Relaxed structures from a DFT study of these cases:
- an O vacancy with added N near the interface of orthorhombic Hf0.5Zr0.5O2(100) on amorphous SiO2
- an O vacancy near the interface of orthorhombic Hf0.5Zr0.5O2(100) on amorphous SiO2

They can include metastable forms and reference structures, such as a clean host or a free molecule. Learned potentials proposed many of the starting structures, and made any amorphous part.

A periodic cell (Hf25NO173Si37Zr25, net moment 1 μB), relaxed in HSE06:
261
Lattice="11.3069 0 0 0.0483 11.343 0 0 0 25.8547" pbc="T T T"
O 9.694 7.982 0.026
O 11.206 10.251 0.056
O 6.749 1.061 0.18
O 2.887 5.998 0.17
O 4.96 7.645 0.243
O 9.318 1.883 0.284
O 0.35 6.779 0.328
O 7.272 8.844 0.261
O 4.908 4.135 0.41
O 2.456 10.921 0.381
Zr 2.416 1.83 0.962
Zr 9.119 4.121 0.957
Hf 1.098 4.97 0.959
Hf 3.564 9.296 1.071
Zr 11.299 8.591 1.21
Zr 4.653 5.838 1.306
Zr 6.839 10.687 1.287
Hf 10.465 0.601 1.442
Hf 5.917 2.781 1.367
Hf 8.232 7.396 1.41
O 4.246 1.615 1.788
O 10.914 3.708 1.847
O 8.795 10.746 1.755
O 6.594 6.205 1.878
O 1.863 8.458 1.895
O 7.692 3.326 2.434
O 2.019 3.406 2.445
O 5.324 10.089 2.41
O 0.934 1.09 2.46
O 8.891 5.61 2.592
O 9.91 7.929 2.569
O 3.21 5.586 2.663
O 4.157 7.919 2.668
O 11.032 10.23 2.695
O 6.479 1.022 2.75
O 0.711 6.148 2.939
O 5.298 4.048 3.003
O 7.492 8.695 2.963
O 3.02 10.745 3.027
O 9.796 1.63 3.105
Zr 4.596 0.509 3.618
Zr 0.26 2.849 3.619
Zr 2.425 7.326 3.622
Zr 7.063 5.118 3.656
Zr 9.271 9.695 3.729
Hf 7.954 1.814 4.024
Hf 3.433 4.08 4.021
Hf 10.311 6.3 4.021
Hf 5.656 8.592 3.967
Hf 1.262 10.882 3.984
O 3.518 1.994 4.464
O 10.353 4.247 4.524
O 5.843 6.539 4.477
O 1.266 8.798 4.508
O 8.116 11.108 4.534
O 0.52 1.283 5.023
O 5.076 10.346 5.027
O 7.308 3.563 5.06
O 2.763 5.818 5.122
O 9.582 8.096 5.059
O 1.69 3.551 5.231
O 8.483 5.827 5.224
O 6.207 1.296 5.343
O 3.961 8.08 5.269
O 10.727 10.379 5.273
O 4.699 4.269 5.709
O 0.199 6.538 5.714
O 6.981 8.829 5.665
O 2.49 11.096 5.707
O 9.185 2.033 5.753
Zr 2.315 1.801 6.282
Zr 9.116 4.085 6.3
Zr 4.581 6.346 6.285
Zr 0.085 8.632 6.27
Zr 6.862 10.89 6.288
Hf 10.371 0.637 6.609
Hf 8.129 7.432 6.593
Hf 3.656 9.683 6.612
Hf 5.865 2.884 6.662
Hf 1.371 5.139 6.657
O 6.433 6.253 7.112
O 1.928 8.575 7.136
O 4.142 1.759 7.182
O 10.95 3.995 7.17
O 8.683 10.851 7.183
O 0.828 1.143 7.581
O 9.9 7.966 7.643
O 5.411 10.243 7.646
O 7.633 3.443 7.718
O 3.15 5.672 7.688
O 8.779 5.7 7.843
O 11.043 10.226 7.823
O 1.994 3.405 7.933
O 4.274 7.991 7.87
O 6.526 1.169 7.982
O 0.763 6.281 8.338
O 7.529 8.587 8.32
O 9.779 1.768 8.423
O 5.254 3.98 8.411
O 3.074 10.839 8.359
Zr 0.187 2.894 8.945
Zr 6.947 5.23 8.909
Zr 2.506 7.441 8.88
Zr 9.238 9.745 8.877
Zr 4.747 0.651 8.952
Hf 1.23 10.834 9.145
Hf 10.217 6.427 9.182
Hf 7.936 1.938 9.35
Hf 3.433 4.047 9.346
Hf 5.711 8.714 9.283
O 5.715 6.623 9.683
O 1.224 8.78 9.657
O 10.323 4.364 9.829
O 3.562 1.991 9.973
O 8.311 11.283 9.987
O 0.685 1.242 10.074
O 9.605 8.17 10.232
O 5.167 10.477 10.233
O 2.743 5.84 10.252
O 7.309 3.721 10.406
O 8.424 5.983 10.401
O 10.73 10.392 10.357
O 3.898 8.21 10.548
O 6.202 1.466 10.631
O 1.622 3.56 10.626
O 7.011 8.963 10.944
O 4.673 4.321 11.045
O 11.326 6.57 11.007
O 9.146 2.22 11.139
O 2.302 10.858 11.11
Zr 4.469 6.417 11.441
Zr 0.127 8.679 11.441
Zr 2.2 1.555 11.508
Zr 9.048 4.288 11.491
Hf 9.897 0.384 11.659
Zr 6.706 10.973 11.682
Hf 1.248 5.28 11.847
Hf 8.234 7.573 11.832
Hf 5.914 3.065 12.109
O 6.392 6.389 12.155
O 1.81 8.261 12.293
Hf 3.351 9.505 12.311
O 10.878 4.006 12.51
N 0.217 1.469 12.566
O 8.4 11.089 12.625
O 3.011 5.848 12.825
O 9.892 8.204 12.879
O 10.941 10.357 12.949
O 3.453 1.025 12.99
O 8.789 5.82 12.986
O 6.064 1.288 13.133
O 5.146 10.419 13.085
O 7.465 3.827 13.227
O 4.629 7.76 13.175
O 1.906 3.329 13.28
Si 0.294 2.915 13.443
O 7.296 8.297 13.529
O 4.545 3.449 13.573
Si 6.114 7.252 13.568
Si 4.776 0.531 13.791
O 0.809 5.863 13.771
Si 10.323 9.296 14.024
Si 7.823 5.173 14.143
O 2.702 9.882 14.173
Si 2.282 6.149 14.317
Si 3.179 3.545 14.385
O 6.496 6.037 14.612
O 0.301 8.751 14.818
O 11.104 2.719 14.916
O 9.196 9.599 15.142
O 2.919 4.927 15.171
O 2.528 7.468 15.189
Si 1.871 8.952 15.177
O 4.752 0.687 15.416
O 2.871 2.39 15.482
O 8.701 5.003 15.485
O 0.361 0.308 16.002
Si 11.08 1.785 16.23
Si 4.101 1.849 16.374
O 5.065 3.158 16.546
O 9.528 7.357 16.467
O 9.519 1.612 16.603
Si 9.218 8.944 16.638
Si 9.407 5.772 16.736
O 1.786 9.562 16.696
O 10.795 5.006 17.073
Si 0.551 10.497 17.158
O 7.493 3.072 17.344
O 0.549 2.634 17.363
O 7.796 9.143 17.44
O 10.456 9.688 17.395
Si 6.034 3.582 17.766
O 3.666 1.412 17.878
Si 8.702 2.173 17.873
Si 11.076 3.815 18.149
O 8.617 5.574 18.114
O 6.086 5.157 18.164
O 0.859 11.321 18.519
O 8.104 0.927 18.69
O 9.727 3.099 18.727
Si 7.082 8.913 18.906
Si 7.327 5.81 19.017
O 5.551 2.747 19.058
O 5.469 9.058 19.194
Si 4.241 1.851 19.348
O 7.311 7.38 19.311
O 0.65 4.335 19.366
O 1.286 6.895 19.705
O 7.795 9.955 19.915
Si 8.456 0.055 19.997
Si 0.32 10.935 19.992
O 4.689 0.534 20.14
O 0.564 9.36 20.077
O 10.074 11.226 20.126
O 3.289 2.663 20.394
O 7.459 5.059 20.433
Si 1.164 5.435 20.394
O 3.092 8.717 20.422
Si 1.558 8.228 20.584
Si 4.696 8.792 20.617
O 2.633 5.091 20.933
O 0.996 0.417 21.155
O 5.077 4.349 21.239
O 7.985 0.882 21.275
Si 3.563 3.898 21.442
O 5.202 7.449 21.369
Si 4.684 0.165 21.72
Si 6.583 4.612 21.71
O 0.191 5.527 21.687
O 5.065 9.941 21.701
O 1.075 7.944 22.108
O 7.227 3.253 22.273
O 3.264 0.42 22.386
Si 7.24 1.659 22.439
O 5.747 1.058 22.543
Si 1.692 0.638 22.579
O 6.508 5.769 22.843
Si 0.463 6.629 22.849
Si 5.476 7.019 22.907
O 3.349 3.655 23.034
O 1.382 2.112 23.17
O 4.104 6.674 23.67
O 10.412 6.775 23.703
O 1.236 10.904 23.69
O 8.083 1.393 23.798
O 6.181 8.216 23.763
O 1.628 6.222 23.872
Si 2.493 2.837 24.144
Si 2.844 6.941 24.682
O 3.3 1.73 24.98
O 2.684 8.468 25.179
Si 7.936 1.9 25.298
Si 10.2 6.443 25.29
Si 5.89 8.673 25.267
Si 1.147 11.088 25.276
O 1.865 3.571 25.502
O 10.689 4.799 25.542
O 7.451 3.4 25.657
O 5.221 10.097 25.651
O 0.594 1.209 25.795
O 8.652 5.895 25.837

A periodic cell (Hf25NO173Si37Zr25, charge -1), relaxed in HSE06:
261
Lattice="11.3069 0 0 0.0483 11.343 0 0 0 25.8547" pbc="T T T"
O 9.694 7.98 0.032
O 11.21 10.242 0.056
O 6.749 1.058 0.176
O 2.889 5.997 0.165
O 4.959 7.641 0.246
O 9.318 1.879 0.277
O 0.355 6.782 0.326
O 7.272 8.843 0.263
O 4.91 4.137 0.404
O 2.456 10.922 0.384
Zr 2.41 1.829 0.969
Zr 9.118 4.121 0.963
Hf 1.102 4.976 0.977
Hf 3.564 9.306 1.095
Zr 11.299 8.588 1.221
Zr 4.652 5.835 1.315
Zr 6.84 10.687 1.296
Hf 10.462 0.598 1.446
Hf 5.912 2.781 1.368
Hf 8.229 7.394 1.417
O 8.794 10.745 1.749
O 4.242 1.614 1.783
O 10.912 3.705 1.845
O 6.595 6.202 1.876
O 1.864 8.455 1.895
O 7.687 3.323 2.43
O 2.013 3.402 2.442
O 5.322 10.083 2.414
O 0.933 1.085 2.458
O 8.889 5.608 2.591
O 9.907 7.926 2.574
O 6.471 1.022 2.745
O 3.193 5.581 2.655
O 4.154 7.912 2.674
O 11.027 10.229 2.695
O 0.702 6.147 2.933
O 5.291 4.054 2.993
O 7.489 8.693 2.961
O 3.019 10.736 3.018
O 9.791 1.629 3.099
Zr 4.596 0.507 3.628
Zr 0.254 2.846 3.627
Zr 2.424 7.324 3.636
Zr 7.062 5.116 3.665
Zr 9.27 9.692 3.742
Hf 7.949 1.811 4.029
Hf 3.429 4.078 4.025
Hf 10.307 6.298 4.032
Hf 5.656 8.588 3.98
Hf 1.261 10.877 3.991
O 3.513 1.992 4.452
O 10.349 4.244 4.52
O 5.841 6.535 4.472
O 1.261 8.795 4.504
O 8.105 11.104 4.523
O 0.514 1.279 5.019
O 5.07 10.344 5.031
O 7.301 3.56 5.056
O 2.759 5.814 5.115
O 9.575 8.094 5.062
O 1.685 3.548 5.225
O 8.482 5.822 5.224
O 6.2 1.293 5.334
O 3.959 8.075 5.272
O 10.728 10.374 5.271
O 9.179 2.028 5.743
O 4.691 4.265 5.704
O 0.199 6.537 5.709
O 6.976 8.824 5.665
O 2.491 11.092 5.701
Zr 2.31 1.8 6.29
Zr 9.107 4.08 6.312
Zr 4.576 6.341 6.299
Zr 0.078 8.632 6.286
Zr 6.853 10.893 6.302
Hf 10.364 0.633 6.619
Hf 8.122 7.428 6.607
Hf 3.654 9.681 6.627
Hf 5.853 2.877 6.674
Hf 1.366 5.134 6.664
O 6.428 6.242 7.109
O 1.925 8.572 7.131
O 4.131 1.751 7.173
O 10.943 3.99 7.164
O 8.681 10.836 7.158
O 0.831 1.138 7.578
O 9.9 7.955 7.641
O 7.626 3.439 7.715
O 3.141 5.676 7.679
O 5.412 10.234 7.652
O 8.771 5.694 7.844
O 11.034 10.225 7.824
O 1.985 3.406 7.924
O 4.272 7.986 7.873
O 6.502 1.178 7.973
O 0.759 6.275 8.332
O 7.523 8.57 8.319
O 9.768 1.759 8.4
O 5.243 3.975 8.411
O 3.071 10.827 8.36
Zr 6.942 5.218 8.924
Zr 2.506 7.426 8.889
Zr 9.218 9.752 8.899
Zr 4.73 0.655 8.987
Zr 0.187 2.884 8.954
Hf 10.216 6.421 9.188
Hf 1.226 10.82 9.153
Hf 5.71 8.719 9.298
Hf 7.932 1.917 9.354
Hf 3.423 4.008 9.375
O 1.213 8.765 9.645
O 5.718 6.62 9.684
O 10.315 4.356 9.812
O 8.216 11.252 9.894
O 3.534 1.986 9.953
O 0.622 1.213 10.072
O 9.604 8.162 10.231
O 2.741 5.83 10.256
O 5.163 10.476 10.25
O 7.307 3.713 10.412
O 8.428 5.969 10.403
O 10.716 10.387 10.359
O 3.901 8.206 10.541
O 6.196 1.467 10.639
O 1.597 3.555 10.613
O 7.024 8.956 10.945
O 11.325 6.552 11.005
O 9.167 2.209 11.107
O 4.671 4.315 11.051
O 2.265 10.835 11.108
Zr 4.461 6.414 11.444
Zr 0.132 8.671 11.444
Zr 9.068 4.266 11.493
Zr 2.088 1.544 11.592
Hf 10.098 0.462 11.704
Zr 6.776 10.978 11.683
Hf 8.242 7.554 11.829
Hf 1.238 5.269 11.877
Hf 5.913 3.054 12.118
O 6.39 6.384 12.152
O 1.831 8.254 12.279
Hf 3.355 9.529 12.299
O 10.871 4.029 12.536
O 8.486 11.161 12.554
N 0.325 1.436 12.651
O 3.019 5.848 12.835
O 9.903 8.132 12.892
O 10.968 10.257 12.927
O 3.494 1.026 12.962
O 8.777 5.804 12.984
O 6.105 1.283 13.148
O 5.174 10.411 13.085
O 7.463 3.812 13.242
O 4.633 7.759 13.175
O 1.913 3.379 13.27
Si 0.298 2.871 13.422
O 7.304 8.291 13.525
O 4.559 3.457 13.589
Si 6.117 7.25 13.562
Si 4.801 0.527 13.773
O 0.818 5.911 13.786
Si 10.337 9.237 14.016
Si 7.819 5.164 14.142
O 2.699 9.889 14.164
Si 2.296 6.169 14.326
Si 3.176 3.565 14.374
O 6.496 6.036 14.611
O 0.305 8.724 14.849
O 11.106 2.818 14.925
O 9.202 9.578 15.122
O 2.929 4.942 15.18
O 2.555 7.485 15.206
Si 1.878 8.962 15.176
O 4.756 0.693 15.405
O 2.871 2.405 15.472
O 8.696 5.014 15.493
O 0.362 0.346 15.989
Si 11.088 1.833 16.192
Si 4.1 1.856 16.353
O 5.07 3.161 16.545
O 9.533 7.366 16.492
O 9.526 1.643 16.583
Si 9.224 8.956 16.628
Si 9.407 5.778 16.738
O 1.787 9.598 16.688
O 10.797 5.023 17.089
Si 0.548 10.535 17.137
O 0.554 2.645 17.362
O 7.495 3.078 17.354
O 7.799 9.159 17.433
O 10.451 9.721 17.381
Si 6.033 3.584 17.765
O 3.666 1.421 17.864
Si 8.715 2.181 17.861
Si 11.082 3.821 18.148
O 8.614 5.574 18.117
O 6.081 5.159 18.168
O 0.802 0 18.513
O 8.127 0.927 18.676
O 9.732 3.104 18.73
Si 7.083 8.922 18.895
Si 7.324 5.816 19.013
O 5.548 2.749 19.059
O 5.47 9.063 19.189
Si 4.234 1.856 19.334
O 7.309 7.388 19.299
O 0.652 4.335 19.374
O 1.29 6.895 19.706
O 7.79 9.964 19.909
Si 8.461 0.06 19.989
Si 0.323 10.94 19.983
O 4.675 0.535 20.128
O 0.579 9.367 20.057
O 10.075 11.214 20.141
O 3.287 2.668 20.389
O 7.453 5.075 20.436
Si 1.165 5.438 20.397
O 3.097 8.714 20.427
Si 1.56 8.232 20.58
Si 4.702 8.797 20.615
O 2.634 5.095 20.937
O 0.998 0.415 21.154
O 5.075 4.35 21.244
O 7.985 0.894 21.263
Si 3.561 3.897 21.443
O 5.213 7.458 21.369
Si 4.68 0.173 21.709
Si 6.581 4.62 21.712
O 0.192 5.535 21.69
O 5.069 9.951 21.695
O 1.062 7.957 22.1
O 7.232 3.262 22.269
O 3.263 0.425 22.383
Si 7.24 1.667 22.431
O 5.745 1.071 22.525
Si 1.69 0.638 22.581
O 6.507 5.775 22.846
Si 0.462 6.64 22.851
Si 5.477 7.027 22.911
O 3.344 3.651 23.033
O 1.377 2.113 23.169
O 4.104 6.681 23.666
O 10.412 6.779 23.706
O 1.239 10.904 23.691
O 8.076 1.395 23.792
O 6.178 8.224 23.768
O 1.633 6.239 23.866
Si 2.487 2.836 24.149
Si 2.847 6.95 24.688
O 3.293 1.727 24.978
O 2.691 8.476 25.182
Si 7.935 1.899 25.297
Si 10.202 6.443 25.296
Si 5.886 8.674 25.277
Si 1.148 11.084 25.28
O 1.861 3.573 25.504
O 10.691 4.803 25.547
O 7.451 3.399 25.653
O 5.219 10.098 25.659
O 0.591 1.206 25.792
O 8.652 5.894 25.836

A periodic cell (Hf25NO173Si37Zr25, charge +4, net moment 1 μB), relaxed in HSE06:
261
Lattice="11.3069 0 0 0.0483 11.343 0 0 0 25.8547" pbc="T T T"
O 2.848 5.984 0.137
O 11.191 10.248 0.053
O 6.744 1.029 0.162
O 4.94 7.642 0.201
O 7.253 8.821 0.247
O 9.305 1.836 0.265
O 0.312 6.736 0.308
O 4.886 4.086 0.421
O 2.446 10.902 0.374
Zr 2.436 1.803 0.912
Zr 9.114 4.073 0.906
Hf 1.075 4.924 0.884
Hf 3.541 9.248 0.985
Zr 4.637 5.828 1.221
Zr 11.283 8.561 1.155
Hf 5.933 2.737 1.343
Zr 6.83 10.662 1.255
Hf 10.465 0.57 1.42
Hf 8.221 7.365 1.365
O 4.255 1.575 1.793
O 10.906 3.68 1.843
O 8.792 10.71 1.764
O 6.572 6.172 1.862
O 1.843 8.438 1.885
O 7.705 3.296 2.427
O 2.032 3.383 2.431
O 5.333 10.089 2.419
O 0.928 1.067 2.485
O 9.905 7.899 2.535
O 3.262 5.574 2.649
O 8.887 5.578 2.573
O 4.159 7.916 2.627
O 6.509 0.996 2.747
O 11.033 10.197 2.7
O 0.724 6.119 2.943
O 5.319 3.961 3.034
O 7.492 8.656 2.961
O 9.806 1.594 3.123
O 3.014 10.731 3.086
Zr 4.602 0.489 3.583
Zr 0.274 2.815 3.575
Zr 7.055 5.08 3.595
Zr 2.421 7.305 3.551
Zr 9.262 9.662 3.676
Hf 5.641 8.58 3.915
Hf 7.971 1.778 3.996
Hf 3.44 4.044 3.963
Hf 10.305 6.272 3.963
Hf 1.251 10.861 3.977
O 3.503 1.955 4.493
O 10.353 4.21 4.534
O 5.843 6.515 4.471
O 1.265 8.767 4.514
O 8.138 11.076 4.566
O 9.597 8.064 5.031
O 5.08 10.326 5.04
O 0.519 1.266 5.094
O 7.336 3.526 5.067
O 2.772 5.79 5.1
O 1.68 3.534 5.203
O 8.469 5.802 5.193
O 3.959 8.064 5.242
O 6.215 1.263 5.334
O 10.717 10.354 5.316
O 4.708 4.233 5.706
O 0.169 6.496 5.726
O 6.987 8.81 5.66
O 9.188 1.981 5.822
O 2.453 11.064 5.767
Zr 2.317 1.782 6.237
Zr 9.133 4.058 6.226
Zr 4.606 6.316 6.192
Zr 0.099 8.591 6.222
Zr 6.885 10.853 6.241
Hf 8.141 7.405 6.515
Hf 10.39 0.582 6.631
Hf 5.904 2.859 6.594
Hf 1.391 5.115 6.583
Hf 3.658 9.651 6.56
O 6.438 6.239 7.114
O 1.938 8.51 7.121
O 4.173 1.719 7.168
O 10.95 3.955 7.207
O 8.684 10.822 7.272
O 9.893 7.966 7.624
O 0.839 1.124 7.732
O 7.67 3.421 7.746
O 3.173 5.643 7.66
O 5.415 10.211 7.654
O 8.803 5.67 7.801
O 4.294 7.964 7.848
O 2.024 3.379 7.853
O 11.071 10.203 7.911
O 6.573 1.126 7.978
O 7.537 8.53 8.31
O 5.319 3.952 8.385
O 0.788 6.255 8.355
O 3.069 10.769 8.41
O 9.788 1.701 8.595
Zr 4.75 0.608 8.839
Zr 2.521 7.446 8.804
Zr 0.196 2.885 8.881
Zr 6.969 5.233 8.851
Zr 9.254 9.664 8.863
Hf 10.215 6.369 9.095
Hf 3.496 4.071 9.162
Hf 5.716 8.652 9.217
Hf 1.244 10.857 9.222
Hf 7.884 2.002 9.326
O 5.687 6.578 9.702
O 1.313 8.809 9.693
O 3.562 1.966 9.822
O 10.395 4.355 9.871
O 2.768 5.815 10.188
O 9.649 8.084 10.169
O 5.189 10.44 10.262
O 8.427 11.326 10.28
O 0.55 1.275 10.418
O 7.266 3.744 10.429
O 8.428 5.967 10.373
O 1.705 3.507 10.451
O 10.802 10.32 10.48
O 6.161 1.43 10.562
O 3.928 8.165 10.577
O 7.129 9.05 10.827
O 4.582 4.258 11.045
O 11.331 6.524 11.039
O 9.054 2.306 11.225
O 2.463 11.018 11.22
Hf 10.06 0.629 11.386
Zr 2.455 1.716 11.435
Zr 4.462 6.362 11.447
Zr 0.143 8.536 11.39
Zr 9.045 4.352 11.523
Hf 1.304 5.142 11.525
Zr 6.639 10.966 11.517
Hf 8.23 7.606 11.761
Hf 5.945 3.076 12.105
O 6.394 6.453 12.132
O 1.784 8.401 12.322
Hf 3.436 9.466 12.297
O 10.99 3.973 12.424
O 9.777 8.621 12.714
O 3.941 1.481 12.78
O 2.642 6.013 12.773
O 8.867 5.945 12.99
O 5.154 10.545 13.029
N 0.971 0.804 13.104
O 6.434 1.25 13.1
O 9.659 11.132 13.098
O 7.517 3.955 13.175
O 4.583 7.717 13.201
O 2.01 3.477 13.259
O 7.224 8.458 13.376
Si 6.124 7.329 13.546
O 4.765 3.762 13.613
Si 5.028 0.683 13.747
Si 0.443 3.842 13.845
Si 9.928 9.744 13.925
O 1.491 0.55 14.071
Si 7.882 5.268 14.15
O 2.81 9.885 14.159
O 0.647 5.393 14.267
O 0.186 9.517 14.274
Si 3.37 3.729 14.371
Si 2.115 6.166 14.356
O 6.595 6.184 14.608
O 11.142 2.674 14.689
O 1.911 7.573 15.022
Si 1.629 9.175 14.995
O 3.089 5.144 15.117
O 8.952 9.626 15.173
O 4.863 0.868 15.338
O 2.988 2.546 15.395
O 8.758 5.036 15.47
O 0.048 0.406 16.025
Si 10.939 1.941 16.143
Si 4.17 1.981 16.365
O 9.372 1.983 16.437
O 9.499 7.41 16.392
O 1.487 9.662 16.527
O 5.081 3.31 16.57
Si 9.052 8.95 16.658
Si 9.377 5.845 16.769
O 10.779 5.12 17.112
O 0.518 2.77 17.193
Si 0.316 10.593 17.158
O 7.634 9.069 17.435
O 10.259 9.744 17.39
O 7.458 3.249 17.475
O 3.668 1.478 17.812
Si 8.681 2.318 17.866
Si 5.986 3.72 17.862
Si 11.1 3.886 18.133
O 8.542 5.693 18.108
O 6.015 5.285 18.273
O 0.645 0.045 18.503
O 8.226 0.956 18.566
O 9.773 3.159 18.724
Si 6.979 8.935 18.944
O 5.495 2.791 19.073
Si 7.301 5.896 19.103
O 5.364 9.014 19.172
Si 4.193 1.879 19.335
O 0.754 4.321 19.312
O 7.323 7.454 19.461
O 1.261 6.891 19.668
O 7.646 10.086 19.846
Si 8.412 0.123 19.942
O 0.519 9.356 19.974
Si 0.237 10.926 19.997
O 4.624 0.541 20.093
O 9.993 11.165 20.213
O 3.242 2.691 20.375
Si 1.187 5.436 20.369
O 3.012 8.739 20.44
O 7.472 5.062 20.465
Si 1.485 8.231 20.548
Si 4.613 8.784 20.611
O 2.65 5.137 20.943
O 0.967 0.385 21.138
O 7.924 1.052 21.141
O 5.081 4.34 21.241
Si 3.559 3.916 21.427
O 5.12 7.437 21.353
O 0.176 5.495 21.636
Si 4.656 0.167 21.677
Si 6.576 4.626 21.739
O 5.029 9.943 21.666
O 0.964 7.949 22.062
O 3.245 0.428 22.367
Si 7.208 1.688 22.403
O 7.202 3.29 22.363
O 5.728 1.057 22.492
Si 1.671 0.616 22.552
Si 0.401 6.61 22.791
O 6.48 5.798 22.852
Si 5.435 7.029 22.881
O 3.334 3.652 23.018
O 1.36 2.083 23.166
O 4.074 6.675 23.669
O 10.356 6.72 23.664
O 6.144 8.24 23.721
O 1.229 10.882 23.678
O 8.06 1.343 23.753
O 1.57 6.226 23.832
Si 2.486 2.812 24.101
Si 2.791 6.921 24.633
O 3.303 1.718 24.962
Si 7.93 1.854 25.248
Si 10.169 6.405 25.245
O 2.626 8.444 25.167
Si 5.881 8.672 25.225
Si 1.138 11.073 25.254
O 1.857 3.541 25.474
O 10.667 4.751 25.507
O 7.444 3.355 25.642
O 5.207 10.086 25.649
O 0.597 1.192 25.807
O 8.634 5.858 25.822
O 9.671 7.953 25.844
